Relaxed structures from a DFT study of these cases:
- HfI4 adsorbed on a full inhibitor layer of butylphosphonic acid (bound by BuPO3H2 → PC4H10O3* + ½ H2; 5.4 per nm²) on bare W(110)
- the reaction [C4H10O3P]H* + HfI4 → [C4H10O3P]HfI3* + HI at a full inhibitor layer of butylphosphonic acid (bound by BuPO3H2 → PC4H10O3* + ½ H2; 5.4 per nm²) on bare W(110)
- the reaction HfI4 → HfI3* + I* at a full inhibitor layer of butylphosphonic acid (bound by BuPO3H2 → PC4H10O3* + ½ H2; 5.4 per nm²) on bare W(110)
- HfI4 adsorbed on a full inhibitor layer of butylphosphonic acid (bound by BuPO3H2 → PC4H10O3* + ½ H2; 5.4 per nm²), less one molecule per cell, on bare W(110)
- the reaction HfI4 → HfI3* + I* at a full inhibitor layer of butylphosphonic acid (bound by BuPO3H2 → PC4H10O3* + ½ H2; 5.4 per nm²), less one molecule per cell, on bare W(110)

They can include metastable forms and reference structures, such as a clean host or a free molecule. Learned potentials proposed many of the starting structures, and made any amorphous part.

A slab (C32H80HfI4O24P8W84), relaxed in r2SCAN+rVV10 with the first 42 atoms held:
233
Lattice="12.9382 0 0 -5.9863 11.47 0 0 0 32.5" pbc="T T F"
W 3.862 0.273 6
W 11.586 0.819 6
W 6.373 1.365 6
W 1.159 1.912 6
W 8.883 2.458 6
W 3.669 3.004 6
W -1.545 3.55 6
W 6.179 4.096 6
W 0.965 4.643 6
W 8.69 5.189 6
W 3.476 5.735 6
W -1.738 6.281 6
W 5.986 6.827 6
W 0.772 7.374 6
W 8.497 7.92 6
W 3.283 8.466 6
W -1.931 9.012 6
W 5.793 9.558 6
W 0.579 10.104 6
W -4.635 10.651 6
W 3.09 11.197 6
W 0 0 8.235
W 7.724 0.546 8.235
W 2.51 1.092 8.235
W 10.235 1.639 8.235
W 5.021 2.185 8.235
W -0.193 2.731 8.235
W 7.531 3.277 8.235
W 2.317 3.823 8.235
W 10.042 4.37 8.235
W 4.828 4.916 8.235
W -0.386 5.462 8.235
W 7.338 6.008 8.235
W 2.124 6.554 8.235
W -3.09 7.101 8.235
W 4.635 7.647 8.235
W -0.579 8.193 8.235
W 7.145 8.739 8.235
W 1.931 9.285 8.235
W -3.283 9.832 8.235
W 4.441 10.378 8.235
W -0.772 10.924 8.235
W 8.486 7.906 10.446
W -1.928 9.016 10.438
W 3.86 0.28 10.464
W 11.59 0.832 10.48
W 6.379 1.369 10.479
W 1.151 1.907 10.474
W 8.904 2.469 10.475
W 3.668 3.01 10.473
W -1.551 3.525 10.462
W 6.185 4.106 10.471
W 0.966 4.641 10.471
W 8.692 5.18 10.478
W 3.479 5.743 10.471
W -1.727 6.273 10.453
W 5.977 6.822 10.473
W 0.787 7.396 10.464
W 3.278 8.462 10.47
W 5.779 9.556 10.481
W 0.576 10.102 10.461
W -4.649 10.654 10.454
W 3.09 11.2 10.486
W -0.394 5.448 12.545
W 7.694 0.553 12.619
W 2.339 3.827 12.626
W -3.055 7.13 12.61
W -3.307 9.816 12.566
W 4.443 10.356 12.624
W -0.8 10.923 12.647
W 0.01 0.005 12.674
W 2.528 1.057 12.674
W 10.242 1.644 12.727
W 5.016 2.198 12.661
W -0.185 2.714 12.705
W 7.556 3.286 12.673
W 10.057 4.374 12.707
W 4.853 4.93 12.703
W 7.386 5.994 12.702
W 2.079 6.576 12.664
W 4.605 7.623 12.695
W -0.575 8.19 12.666
W 7.12 8.711 12.653
W 1.94 9.328 12.701
O 2.708 0.804 14.849
O 10.045 1.388 14.827
O 5.057 2.286 14.841
O 7.492 3.204 14.765
O 9.959 4.736 14.834
O 5.02 5.013 14.791
O 7.701 5.99 14.78
O -3.048 7.254 14.769
O -0.448 8.135 14.773
O 7.091 8.76 14.758
O 1.862 9.261 14.824
O -3.314 9.775 14.802
O -1.041 10.906 14.827
O 6.94 11.316 14.836
O 0.035 2.689 14.852
O 2.419 3.631 14.916
O 1.656 6.732 14.88
O 4.548 7.484 14.888
H -3.093 8.802 15.018
H 3.162 3.01 15.098
H 6.315 0.147 15.218
O 7.066 0.807 15.289
P 9.154 5.997 15.267
P 0.99 8.106 15.296
H 4.553 9.028 15.265
O 4.887 9.979 15.296
P -2.489 11.057 15.295
P 6.473 2.291 15.406
P 6.482 9.981 15.416
H 0.905 5.607 15.486
P 1.026 3.42 15.702
P 4.713 6.189 15.699
H 12.282 0.946 15.908
H 10.077 3.75 15.887
H 2.635 6.185 15.916
O 0.55 4.843 16.076
P 10.287 1.617 16.286
O 3.395 5.906 16.51
O 11.737 1.174 16.711
O 10.104 3.103 16.697
H 6.675 5.596 16.79
H 6.414 7.3 16.901
H -1.693 8.944 16.9
H 1.288 1.51 17.002
C 5.917 6.337 17.026
H 8.233 0.76 17.125
C 6.451 2.78 17.136
H 5.999 3.774 17.119
C 9.154 5.999 17.062
C 0.907 8.092 17.09
C -2.485 10.937 17.077
C 1.423 2.57 17.221
H 7.613 9.026 17.224
C 6.965 9.906 17.162
H -5.327 10.772 17.326
H 3.576 11.117 17.301
H 4.356 0.054 17.405
C 9.274 0.693 17.429
H 2.491 2.73 17.408
H 7.501 2.918 17.416
H 8.578 5.118 17.363
H 8.567 6.869 17.372
H 0.559 7.092 17.367
H 0.107 8.781 17.36
H -1.831 5.15 17.466
H 3.042 7.979 17.456
H -3.374 11.424 17.478
H -1.886 6.895 17.586
H -3.295 8.997 17.587
C -2.327 9.506 17.591
H 2.326 9.556 17.727
C -2.449 5.984 17.804
H 4.662 1.873 17.893
C 2.166 8.485 17.863
H 6.104 0.881 18.106
C 5.725 1.91 18.149
H 5.187 9.067 18.093
H -0.446 3.132 18.167
C 5.923 9.859 18.275
H 5.376 10.801 18.289
C 0.603 2.994 18.442
C 5.393 6.148 18.449
H 4.708 5.295 18.483
H 4.792 7.013 18.749
H 0.972 3.96 18.799
C 9.468 1.168 18.873
H 9.132 2.207 18.96
C -1.745 9.49 19.001
H -0.814 10.071 19.009
H 10.534 1.18 19.131
H 0.275 1.011 19.154
H 7.035 4.996 19.213
H 1.106 6.208 19.155
C -2.716 5.859 19.304
H -1.468 8.469 19.276
H 2.849 6.154 19.353
H 7.256 6.713 19.384
C 2.035 8.165 19.353
C 0.703 1.943 19.541
H 9.616 4.958 19.468
C 6.506 5.922 19.464
H 7.671 0.213 19.574
C 5.863 2.444 19.57
H 5.425 3.445 19.603
H -3.339 6.701 19.633
H 7.104 8.678 19.635
C 6.604 9.652 19.626
C 1.946 6.677 19.667
H 7.401 10.394 19.731
H 1.76 1.736 19.751
H 6.925 2.569 19.806
H -0.82 4.969 19.843
H 1.153 8.681 19.752
H 3.137 10.752 19.836
H -3.094 11.028 19.751
C 8.721 0.298 19.876
H 2.893 8.59 19.882
C -2.71 10.045 20.033
H -0.887 6.706 20.119
C -1.468 5.784 20.166
H -3.561 9.376 20.167
H 4.125 1.466 20.421
H 5.623 0.56 20.634
C 5.195 1.567 20.616
H -1.061 2.553 20.646
H 1.806 6.511 20.738
H 4.835 9.06 20.743
C -0.004 2.342 20.828
C 5.667 9.766 20.817
C 5.98 5.854 20.89
H 5.244 10.771 20.882
H 5.169 5.125 20.98
H -2.222 10.165 21.001
H -1.721 5.614 21.215
H 5.584 6.821 21.208
C 8.81 0.834 21.298
H 0.441 3.242 21.259
H 8.369 1.832 21.371
H 9.849 0.916 21.625
H 0.058 1.548 21.575
H 5.307 1.987 21.617
H 6.762 5.567 21.594
H 6.193 9.564 21.752
H 8.287 0.187 22.004
I 0.112 9.037 22.789
I 8.897 7.582 22.921
I 2.758 0.349 23.652
Hf -2.29 9.327 23.965
I -2.025 8.823 26.567

A slab (C32H80HfI4O24P8W84), relaxed in r2SCAN+rVV10 with the first 42 atoms held:
233
Lattice="12.9382 0 0 -5.9863 11.47 0 0 0 32.5" pbc="T T F"
W 3.862 0.273 6
W 11.586 0.819 6
W 6.373 1.365 6
W 1.159 1.912 6
W 8.883 2.458 6
W 3.669 3.004 6
W -1.545 3.55 6
W 6.179 4.096 6
W 0.965 4.643 6
W 8.69 5.189 6
W 3.476 5.735 6
W -1.738 6.281 6
W 5.986 6.827 6
W 0.772 7.374 6
W 8.497 7.92 6
W 3.283 8.466 6
W -1.931 9.012 6
W 5.793 9.558 6
W 0.579 10.104 6
W -4.635 10.651 6
W 3.09 11.197 6
W 0 0 8.235
W 7.724 0.546 8.235
W 2.51 1.092 8.235
W 10.235 1.639 8.235
W 5.021 2.185 8.235
W -0.193 2.731 8.235
W 7.531 3.277 8.235
W 2.317 3.823 8.235
W 10.042 4.37 8.235
W 4.828 4.916 8.235
W -0.386 5.462 8.235
W 7.338 6.008 8.235
W 2.124 6.554 8.235
W -3.09 7.101 8.235
W 4.635 7.647 8.235
W -0.579 8.193 8.235
W 7.145 8.739 8.235
W 1.931 9.285 8.235
W -3.283 9.832 8.235
W 4.441 10.378 8.235
W -0.772 10.924 8.235
W -1.725 6.275 10.449
W 8.49 7.913 10.447
W -1.926 9.023 10.44
W 3.857 0.276 10.468
W 11.59 0.832 10.478
W 6.378 1.367 10.481
W 1.148 1.907 10.471
W 8.901 2.466 10.473
W 3.666 3.009 10.473
W -1.555 3.524 10.463
W 6.182 4.103 10.47
W 0.964 4.642 10.471
W 8.688 5.175 10.473
W 3.48 5.741 10.47
W 5.978 6.82 10.476
W 0.789 7.397 10.463
W 3.28 8.459 10.469
W 5.782 9.557 10.48
W 0.578 10.101 10.459
W -4.645 10.655 10.461
W 3.091 11.2 10.486
W -0.396 5.449 12.544
W 7.695 0.551 12.621
W 2.332 3.832 12.626
W -3.055 7.124 12.565
W -3.306 9.809 12.622
W 4.445 10.357 12.618
W 0.01 0.003 12.678
W 2.527 1.061 12.679
W 10.241 1.642 12.732
W 5.022 2.202 12.665
W -0.193 2.713 12.702
W 7.559 3.284 12.676
W 10.051 4.373 12.694
W 4.849 4.925 12.707
W 7.382 5.991 12.683
W 2.079 6.578 12.661
W 4.606 7.624 12.694
W -0.572 8.195 12.665
W 7.127 8.712 12.656
W 1.941 9.329 12.7
W -0.803 10.923 12.657
O 2.728 0.87 14.815
O 10.069 1.399 14.841
O 5.078 2.296 14.828
O 7.511 3.194 14.77
O 5.034 5.014 14.792
O 7.679 6.017 14.807
O -3.019 7.236 14.824
O -0.45 8.136 14.775
O 7.111 8.746 14.763
O 1.86 9.264 14.822
O -3.288 9.798 14.777
O -1.045 10.95 14.788
O 6.95 11.307 14.833
O 0.002 2.67 14.852
O 2.39 3.615 14.914
O 9.965 4.773 14.862
O 1.656 6.738 14.859
O 4.544 7.482 14.888
H 3.033 2.879 15.048
H -3.25 8.195 15.04
H 6.286 0.154 15.22
P -2.524 11.056 15.244
O 7.059 0.796 15.316
P 9.101 5.955 15.319
P 0.988 8.109 15.292
H 4.593 9.006 15.297
P 6.483 2.286 15.412
H 0.888 5.627 15.429
O 4.924 9.956 15.366
P 6.518 9.97 15.432
P 0.983 3.434 15.684
P 4.696 6.183 15.697
H 12.317 0.919 15.912
H 10.146 3.745 15.926
H 2.616 6.177 15.879
O 0.496 4.865 16.004
P 10.332 1.612 16.298
O 3.367 5.889 16.483
O 11.774 1.147 16.72
O 10.182 3.105 16.721
H 6.636 5.617 16.864
H 6.346 7.322 16.947
H -1.664 9.033 16.918
C -2.466 11.021 17.034
H 1.287 1.58 17.081
C 6.472 2.801 17.136
H 6.014 3.792 17.102
C 9.099 5.997 17.108
C 5.861 6.351 17.059
C 0.934 8.061 17.088
H 8.267 0.812 17.169
C 1.416 2.653 17.232
H 7.737 9.071 17.212
C 7.051 9.921 17.161
H 4.37 0.176 17.304
H -5.274 10.814 17.301
H 3.58 11.128 17.303
H 2.636 0.041 17.442
C 9.313 0.71 17.449
H 2.49 2.837 17.362
H 7.528 2.956 17.386
H 8.535 5.109 17.412
H 8.491 6.858 17.401
H 0.666 7.033 17.353
H 3.076 8.04 17.379
H 0.098 8.686 17.397
H -1.868 5.197 17.536
C -2.268 9.622 17.614
H -1.972 6.943 17.663
H -3.232 9.108 17.678
H 2.314 9.591 17.655
C 2.198 8.517 17.816
C -2.513 6.015 17.865
H 4.712 1.953 18.044
H 6.138 0.928 18.171
C 5.794 1.968 18.214
H 5.425 8.94 18.217
H 5.361 10.692 18.241
H -0.411 2.996 18.333
C 6.04 9.842 18.299
C 0.665 3.13 18.472
H 4.695 5.235 18.489
C 5.269 6.167 18.454
H 0.844 4.2 18.612
H 4.542 6.957 18.657
C 9.554 1.163 18.894
H -0.663 10.189 18.929
H 9.261 2.214 18.995
C -1.628 9.668 18.998
H 10.625 1.13 19.131
H 2.631 6.109 19.159
C 2.149 8.224 19.317
H -1.401 8.652 19.335
H 7.03 5.345 19.383
C -2.814 5.876 19.357
H 0.919 6.435 19.379
H 0.994 1.283 19.505
H 9.54 4.958 19.502
H 6.893 7.079 19.537
H 7.736 0.261 19.609
C 6.066 2.544 19.599
H 5.693 3.57 19.62
C 6.312 6.152 19.563
C 6.765 9.865 19.641
C 1.137 2.353 19.696
H 7.149 2.616 19.745
H -3.468 6.7 19.672
C 1.917 6.759 19.668
H 7.464 9.022 19.692
H -5.549 10.764 19.684
H -2.796 11.362 19.712
H 2.218 2.498 19.814
H 3.092 8.559 19.764
H 1.366 8.835 19.78
C 8.79 0.315 19.903
H -0.901 5.046 19.913
H 3.175 10.757 19.86
C -2.509 10.356 20.027
C -1.583 5.83 20.243
H -1.039 6.777 20.228
H -3.422 9.785 20.202
H 4.35 1.732 20.65
C 5.438 1.755 20.736
H 2.008 6.595 20.744
H 5.786 0.719 20.75
H 5.175 8.971 20.814
C 5.836 9.84 20.842
H -0.659 2.612 20.884
C 5.673 5.983 20.936
H 5.208 10.732 20.865
C 0.423 2.742 20.981
H 5.085 5.063 20.989
H -1.991 10.461 20.981
H 0.608 3.788 21.234
H 4.993 6.809 21.157
C 8.903 0.85 21.324
H -1.848 5.628 21.283
H 8.488 1.859 21.399
H 9.946 0.905 21.645
H 5.681 2.195 21.705
H 6.421 5.947 21.729
H 0.76 2.13 21.82
H 6.396 9.801 21.778
H 8.368 0.217 22.034
I -4.036 7.751 22.784
I 0.195 8.979 22.762
I 3.009 0.419 23.771
Hf -2.196 9.33 23.94
I -1.985 8.658 26.51

A slab (C28H70HfI4O21P7W84), relaxed in r2SCAN+rVV10 with the first 42 atoms held:
215
Lattice="12.9382 0 0 -5.9863 11.47 0 0 0 32.5" pbc="T T F"
W 3.862 0.273 6
W 11.586 0.819 6
W 6.373 1.365 6
W 1.159 1.912 6
W 8.883 2.458 6
W 3.669 3.004 6
W -1.545 3.55 6
W 6.179 4.096 6
W 0.965 4.643 6
W 8.69 5.189 6
W 3.476 5.735 6
W -1.738 6.281 6
W 5.986 6.827 6
W 0.772 7.374 6
W 8.497 7.92 6
W 3.283 8.466 6
W -1.931 9.012 6
W 5.793 9.558 6
W 0.579 10.104 6
W -4.635 10.651 6
W 3.09 11.197 6
W 0 0 8.235
W 7.724 0.546 8.235
W 2.51 1.092 8.235
W 10.235 1.639 8.235
W 5.021 2.185 8.235
W -0.193 2.731 8.235
W 7.531 3.277 8.235
W 2.317 3.823 8.235
W 10.042 4.37 8.235
W 4.828 4.916 8.235
W -0.386 5.462 8.235
W 7.338 6.008 8.235
W 2.124 6.554 8.235
W -3.09 7.101 8.235
W 4.635 7.647 8.235
W -0.579 8.193 8.235
W 7.145 8.739 8.235
W 1.931 9.285 8.235
W -3.283 9.832 8.235
W 4.441 10.378 8.235
W -0.772 10.924 8.235
W -1.54 3.548 10.436
W 3.862 0.283 10.468
W 11.587 0.827 10.471
W 6.373 1.367 10.476
W 1.154 1.91 10.475
W 8.894 2.461 10.461
W 3.665 3.015 10.482
W 6.183 4.1 10.479
W 0.971 4.641 10.48
W 8.692 5.189 10.473
W 3.481 5.738 10.484
W -1.727 6.283 10.455
W 5.98 6.82 10.485
W 0.787 7.393 10.465
W 8.489 7.907 10.458
W 3.287 8.46 10.477
W -1.935 9.016 10.451
W 5.786 9.552 10.488
W 0.572 10.103 10.461
W -4.648 10.653 10.462
W 3.079 11.183 10.458
W 7.728 0.552 12.635
W 10.239 1.637 12.571
W 10.063 4.369 12.642
W -0.398 5.453 12.555
W -3.053 7.115 12.643
W -3.311 9.811 12.589
W -0.789 10.925 12.642
W 0.005 0.029 12.682
W 2.539 1.062 12.661
W 5.046 2.196 12.678
W -0.214 2.731 12.705
W 7.569 3.273 12.652
W 2.332 3.83 12.657
W 4.845 4.915 12.739
W 7.377 5.999 12.692
W 2.065 6.568 12.68
W 4.606 7.617 12.697
W -0.586 8.188 12.673
W 7.124 8.724 12.68
W 1.935 9.326 12.679
W 4.442 10.376 12.657
O 5.209 2.214 14.802
O -0.17 2.7 14.846
O 4.984 5.039 14.835
O 7.623 5.994 14.831
O -3.009 7.107 14.826
O -0.476 8.169 14.794
O 7.026 8.847 14.822
O 1.837 9.294 14.776
O -0.974 10.933 14.841
O 6.888 11.412 14.799
O 2.764 0.842 14.876
O 7.604 3.172 14.872
O 9.761 4.571 14.945
O 1.632 6.777 14.933
O 4.529 7.521 14.889
O -3.258 9.823 14.877
O 2.293 3.474 15.043
O 4.751 10.099 14.986
H 2.752 2.592 15.066
H 9.067 3.856 15.057
H -2.928 8.913 15.09
H 4.401 9.171 15.112
H 6.609 0.021 15.188
O 7.297 0.734 15.179
P 9.047 5.986 15.34
P 0.965 8.157 15.3
P 6.346 10.106 15.323
P -2.402 11.114 15.333
P 6.597 2.17 15.406
H 0.88 5.625 15.477
P 0.831 3.401 15.706
P 4.692 6.237 15.722
O 0.466 4.867 16.036
H 2.616 6.256 15.98
O 3.387 6.003 16.57
H 6.611 7.184 16.677
H -1.77 5.169 16.947
H 1.161 1.512 17.045
C 5.907 6.433 17.039
H 11.734 0.735 17.148
H 6.466 5.498 17.085
C 9.143 5.927 17.129
C 0.953 8.337 17.098
H 2.331 9.983 17.055
C 6.417 10.153 17.109
C -2.404 11.066 17.132
C 6.33 2.421 17.16
H 5.913 3.435 17.205
C 1.012 2.572 17.273
H 0.056 8.918 17.337
H 5.5 1.764 17.439
H 8.54 5.066 17.44
H 3.072 8.443 17.439
H -1.906 8.984 17.442
H -3.623 9.295 17.409
H 7.478 10.265 17.36
H 2.841 0.319 17.483
H 8.661 6.812 17.55
H 6.099 9.186 17.505
H -1.427 11.428 17.466
C -2.359 5.77 17.643
H 0.826 7.349 17.555
C 2.191 9.064 17.632
H 3.092 3.006 17.678
H -1.874 6.75 17.673
H 4.539 11.052 17.667
C 5.607 11.288 17.731
H 0.038 2.65 17.769
H 8.351 2.835 17.836
C -2.669 9.699 17.765
H 7.788 1.216 18.205
C 7.472 2.265 18.159
C 2.116 3.159 18.155
H 1.992 4.246 18.214
H 4.701 7.67 18.35
C 5.352 6.792 18.418
H 4.71 5.983 18.782
H 10.209 4.098 18.917
H -0.229 4.584 18.907
C -2.326 5.112 19.018
H 7.083 7.894 19.063
C 2.114 9.398 19.121
C 11.995 0.049 19.181
H 0.123 0.303 19.222
H 11.285 2.091 19.311
C -2.686 9.82 19.282
H 1.303 10.12 19.289
C 6.451 7.078 19.435
H 3.041 9.913 19.404
H 2.387 1.508 19.524
C 7.002 2.74 19.534
H 6.723 3.799 19.457
H 7.11 6.205 19.523
C 2.124 2.572 19.562
C -0.924 5.052 19.606
H -1.782 10.345 19.609
H -3.526 10.462 19.575
H 9.94 5.636 19.706
H -3.663 7.924 19.677
H 5.904 10.581 19.741
H 10.112 0.884 19.822
C 11.173 1.141 19.841
H 6.078 2.206 19.784
H -0.542 6.054 19.814
H 2.655 7.415 19.822
H -1.901 7.872 19.801
H 0.922 7.745 19.873
H 1.111 2.617 19.98
C 1.909 8.189 20.025
C -2.783 8.486 19.998
H 4.101 3.306 20.069
H 8.943 3.066 20.457
C 3.088 3.309 20.481
H -0.9 4.489 20.542
H 2.784 4.353 20.603
C 8.003 2.551 20.661
H 5.245 8.325 20.735
H 8.228 1.493 20.812
C 5.896 7.449 20.803
H 11.461 1.303 20.881
H 1.982 8.463 21.079
H -2.857 8.616 21.08
H 5.302 6.632 21.22
H 3.129 2.85 21.47
H 6.693 7.682 21.512
H 7.606 2.936 21.602
I -0.43 11.409 22.22
I -4.822 11.254 22.446
Hf -2.533 10.738 23.76
I -2.412 8.129 24.351
I 3.527 0.735 25.986

A slab (C28H70HfI4O21P7W84), relaxed in r2SCAN+rVV10 with the first 42 atoms held:
215
Lattice="12.9382 0 0 -5.9863 11.47 0 0 0 32.5" pbc="T T F"
W 3.862 0.273 6
W 11.586 0.819 6
W 6.373 1.365 6
W 1.159 1.912 6
W 8.883 2.458 6
W 3.669 3.004 6
W -1.545 3.55 6
W 6.179 4.096 6
W 0.965 4.643 6
W 8.69 5.189 6
W 3.476 5.735 6
W -1.738 6.281 6
W 5.986 6.827 6
W 0.772 7.374 6
W 8.497 7.92 6
W 3.283 8.466 6
W -1.931 9.012 6
W 5.793 9.558 6
W 0.579 10.104 6
W -4.635 10.651 6
W 3.09 11.197 6
W 0 0 8.235
W 7.724 0.546 8.235
W 2.51 1.092 8.235
W 10.235 1.639 8.235
W 5.021 2.185 8.235
W -0.193 2.731 8.235
W 7.531 3.277 8.235
W 2.317 3.823 8.235
W 10.042 4.37 8.235
W 4.828 4.916 8.235
W -0.386 5.462 8.235
W 7.338 6.008 8.235
W 2.124 6.554 8.235
W -3.09 7.101 8.235
W 4.635 7.647 8.235
W -0.579 8.193 8.235
W 7.145 8.739 8.235
W 1.931 9.285 8.235
W -3.283 9.832 8.235
W 4.441 10.378 8.235
W -0.772 10.924 8.235
W -1.541 3.549 10.437
W 3.863 0.282 10.469
W 11.586 0.826 10.47
W 6.374 1.366 10.477
W 1.153 1.909 10.473
W 8.894 2.459 10.461
W 3.665 3.014 10.481
W 6.183 4.099 10.478
W 0.97 4.64 10.479
W 8.693 5.19 10.474
W 3.481 5.737 10.48
W -1.727 6.285 10.455
W 5.98 6.819 10.484
W 0.786 7.394 10.465
W 8.489 7.908 10.457
W 3.285 8.459 10.477
W -1.934 9.016 10.453
W 5.786 9.552 10.486
W 0.573 10.104 10.466
W -4.647 10.653 10.461
W 3.079 11.182 10.459
W 7.727 0.55 12.641
W 10.239 1.637 12.57
W 7.572 3.275 12.649
W 10.062 4.373 12.644
W -0.4 5.456 12.554
W -3.054 7.118 12.644
W -3.311 9.813 12.589
W 0.004 0.029 12.678
W 2.538 1.065 12.66
W 5.048 2.194 12.678
W -0.216 2.731 12.703
W 2.33 3.827 12.654
W 4.845 4.91 12.734
W 7.376 5.999 12.69
W 2.064 6.563 12.676
W 4.606 7.614 12.692
W -0.583 8.192 12.681
W 7.123 8.723 12.677
W 1.941 9.322 12.684
W 4.444 10.375 12.656
W -0.792 10.925 12.651
O 5.222 2.207 14.803
O -0.188 2.695 14.839
O 5.004 5.03 14.824
O 7.613 5.999 14.833
O -3.022 7.122 14.824
O -0.457 8.182 14.808
O 7.028 8.841 14.816
O 1.875 9.261 14.792
O 6.891 11.409 14.797
O 2.751 0.851 14.863
O 7.612 3.173 14.867
O 1.621 6.739 14.903
O 4.524 7.511 14.884
O -3.275 9.83 14.874
O -0.995 10.944 14.878
O 9.759 4.589 14.963
O 4.756 10.093 14.988
O 7.33 0.729 15.122
H 2.717 2.571 15.07
O 2.272 3.462 15.061
H 9.067 3.872 15.068
H -2.944 8.92 15.088
H 4.404 9.165 15.111
H 6.667 0 15.182
P 9.036 6.003 15.344
P 0.988 8.129 15.301
P 6.351 10.101 15.32
P -2.429 11.123 15.344
P 6.616 2.156 15.388
H 0.855 5.607 15.464
P 0.805 3.392 15.71
P 4.687 6.223 15.71
H 2.607 6.194 15.927
O 0.442 4.86 16.036
O 3.372 5.959 16.532
H 6.593 7.164 16.688
H -1.705 5.458 16.884
H 1.028 1.501 17.068
C 9.137 5.972 17.134
C 5.865 6.438 17.053
C 1.027 8.239 17.099
C 6.431 10.143 17.105
H 0.17 10.217 17.118
C -2.544 11.098 17.141
H 11.688 0.706 17.163
C 6.37 2.358 17.15
H 5.846 3.32 17.212
H 6.404 5.494 17.16
H 1.915 10.194 17.188
C 0.95 2.57 17.284
H -3.411 9.126 17.339
H 2.545 0.202 17.386
H 5.628 1.609 17.444
H 1.932 7.729 17.442
H 7.491 10.276 17.354
H 8.604 5.074 17.464
H 8.591 6.824 17.546
H 0.174 7.68 17.499
H 6.139 9.165 17.494
H 4.286 0.192 17.55
C -2.346 5.947 17.62
C 1.019 9.697 17.573
H 3.056 2.854 17.684
H -1.984 6.975 17.698
H -1.689 9.18 17.661
H 4.526 10.98 17.655
C 5.586 11.248 17.733
H -0.014 2.718 17.785
H 8.373 2.939 17.755
C -2.624 9.727 17.811
C 7.544 2.324 18.122
H 7.935 1.304 18.202
C 2.094 3.091 18.155
H 2.052 4.185 18.192
H 4.627 7.754 18.254
C 5.256 6.865 18.389
H 10.461 4.183 18.82
H -0.055 4.944 18.762
H 4.58 6.085 18.751
C -2.192 5.233 18.958
H 6.975 7.958 19.094
C 0.958 9.846 19.091
C 11.949 0.007 19.189
H 0.063 0.312 19.244
H 11.136 2.01 19.336
C -2.926 9.874 19.298
H 0.821 10.907 19.333
H 6.743 3.87 19.37
C 6.318 7.153 19.445
H 3.101 9.817 19.42
H -3.891 10.382 19.413
C 7.069 2.829 19.485
C -0.772 5.314 19.499
H 0.07 9.334 19.48
H 2.244 1.451 19.552
C 2.052 2.53 19.572
H 6.963 6.272 19.562
H -3.688 7.867 19.596
H -2.897 5.644 19.69
H -0.494 6.347 19.726
H 2.328 8.251 19.667
H 5.898 10.529 19.737
H 10.024 0.738 19.827
H 6.169 2.267 19.763
C 2.2 9.327 19.805
H -2.183 10.538 19.756
C 11.07 1.049 19.855
H 1.04 2.649 19.977
H -1.986 8.056 20.018
C -2.96 8.55 20.041
H 4.072 3.102 20.119
H 9.016 3.237 20.362
H -0.655 4.733 20.417
C 3.051 3.214 20.493
C 8.084 2.726 20.61
H 2.841 4.285 20.563
H 5.07 8.41 20.694
H 8.324 1.683 20.827
C 5.719 7.536 20.79
H 11.342 1.214 20.899
H 2.149 9.517 20.878
H -3.237 8.686 21.088
H 5.112 6.722 21.194
H 3.019 2.798 21.501
H 7.692 3.167 21.528
H 6.492 7.775 21.522
I 5.457 0.289 22.251
I -4.913 11.361 22.467
Hf -2.601 11.013 23.791
I -2.32 8.419 24.391
I 3.357 1.052 25.991
